Relaxed structures: P4/mmm MnPt(110) on R-3m RbHoSe2(0001)

2 cells of MnPt(110) on 2 of RbHoSe2(0001), with [1-10] along [11-20]; the film is strained by +4.5% and −0.9% in the plane and −2.0% along its normal. The learned potential PET-MAD placed the film on the substrate, for up to three pairs of terminations. DFT then relaxed up to 6 Å on each side of the interface, with the rest of the substrate held and the rest of the film rigid, and the same atoms of each slab alone.

The interface (6 Ho, 12 Mn, 12 Pt, 6 Rb and 12 Se atoms), relaxed in r2SCAN+rVV10:
48
Lattice="-2.0881 3.6167 0 -6.2643 -3.6167 0 0 0 50.4" pbc="T T F"
Rb -4.193 -0.014 7.048
Se -6.276 -1.213 9.17
Se -4.167 2.416 9.165
Ho -4.196 -2.423 10.739
Ho -2.076 1.21 10.73
Se -4.176 0 12.313
Se 0 0 12.313
Rb -6.264 -1.206 14.711
Rb -2.088 -1.206 14.711
Se -4.176 -2.411 17.108
Se -2.088 1.206 17.108
Ho -4.176 0 18.66
Ho 0 0 18.66
Se -6.264 -1.206 20.212
Se -2.088 -1.206 20.212
Rb -4.176 -2.411 22.609
Rb -2.088 1.206 22.609
Se -6.259 -3.61 24.986
Se -4.183 -0.001 24.992
Ho -2.075 -1.195 26.546
Ho -6.282 -1.213 26.562
Se -4.184 -2.412 28.066
Se -2.085 1.211 28.072
Rb -4.18 0.003 30.287
Mn -6.241 -3.574 33.395
Mn -3.108 -1.769 33.493
Pt -5.694 -0.854 33.602
Pt -2.607 0.928 33.601
Mn -7.283 -1.771 35.439
Pt -4.687 -2.683 35.476
Pt -1.526 -0.858 35.476
Mn -4.15 0.038 35.473
Mn -3.107 -1.77 37.444
Pt -5.722 -0.868 37.447
Pt -2.579 0.946 37.447
Mn -6.239 -3.578 37.451
Pt -4.672 -2.674 39.429
Mn -7.282 -1.77 39.429
Pt -1.54 -0.866 39.429
Mn -4.15 0.038 39.429
Mn -6.238 -3.579 41.387
Mn -3.106 -1.77 41.387
Pt -5.716 -0.866 41.387
Pt -2.584 0.942 41.387
Pt -4.672 -2.674 43.345
Mn -7.282 -1.77 43.345
Pt -1.54 -0.866 43.345
Mn -4.15 0.038 43.345

The slab of R-3m RbHoSe2(0001) alone (6 Ho, 6 Rb and 12 Se atoms), relaxed in r2SCAN+rVV10:
24
Lattice="-2.0881 3.6167 0 -6.2643 -3.6167 0 0 0 38.4" pbc="T T F"
Rb -4.193 -0.014 7.595
Se -6.276 -1.213 9.717
Se -4.167 2.416 9.712
Ho -4.196 -2.423 11.287
Ho -2.076 1.21 11.278
Se -4.176 0 12.861
Se 0 0 12.861
Rb -6.264 -1.206 15.258
Rb -2.088 -1.206 15.258
Se -4.176 -2.411 17.655
Se -2.088 1.206 17.655
Ho -4.176 0 19.207
Ho 0 0 19.207
Se -6.264 -1.206 20.759
Se -2.088 -1.206 20.759
Rb -4.176 -2.411 23.157
Rb -2.088 1.206 23.157
Se -6.256 -3.611 25.557
Se -4.183 -0.002 25.558
Ho -6.283 -1.215 27.111
Ho -2.068 -1.193 27.103
Se -4.188 -2.416 28.659
Se -2.073 1.216 28.659
Rb -4.165 0.009 30.714

The strained slab of P4/mmm MnPt(110) alone (12 Mn and 12 Pt atoms), relaxed in r2SCAN+rVV10:
24
Lattice="-2.0881 3.6167 0 -6.2643 -3.6167 0 0 0 23.04" pbc="T T F"
Mn -6.231 -3.577 6.504
Mn -3.099 -1.768 6.504
Pt -5.71 -0.864 6.684
Pt -2.578 0.944 6.684
Mn -7.276 -1.768 8.533
Mn -4.144 0.041 8.533
Pt -4.666 -2.672 8.551
Pt -1.534 -0.864 8.551
Mn -6.232 -3.576 10.519
Mn -3.1 -1.768 10.519
Pt -5.71 -0.864 10.521
Pt -2.577 0.944 10.521
Pt -4.665 -2.672 12.499
Mn -7.276 -1.768 12.499
Pt -1.533 -0.864 12.499
Mn -4.144 0.04 12.499
Mn -6.232 -3.577 14.457
Mn -3.099 -1.768 14.457
Pt -5.71 -0.864 14.457
Pt -2.577 0.944 14.457
Pt -4.665 -2.672 16.415
Mn -7.276 -1.768 16.415
Pt -1.533 -0.864 16.415
Mn -4.144 0.04 16.415
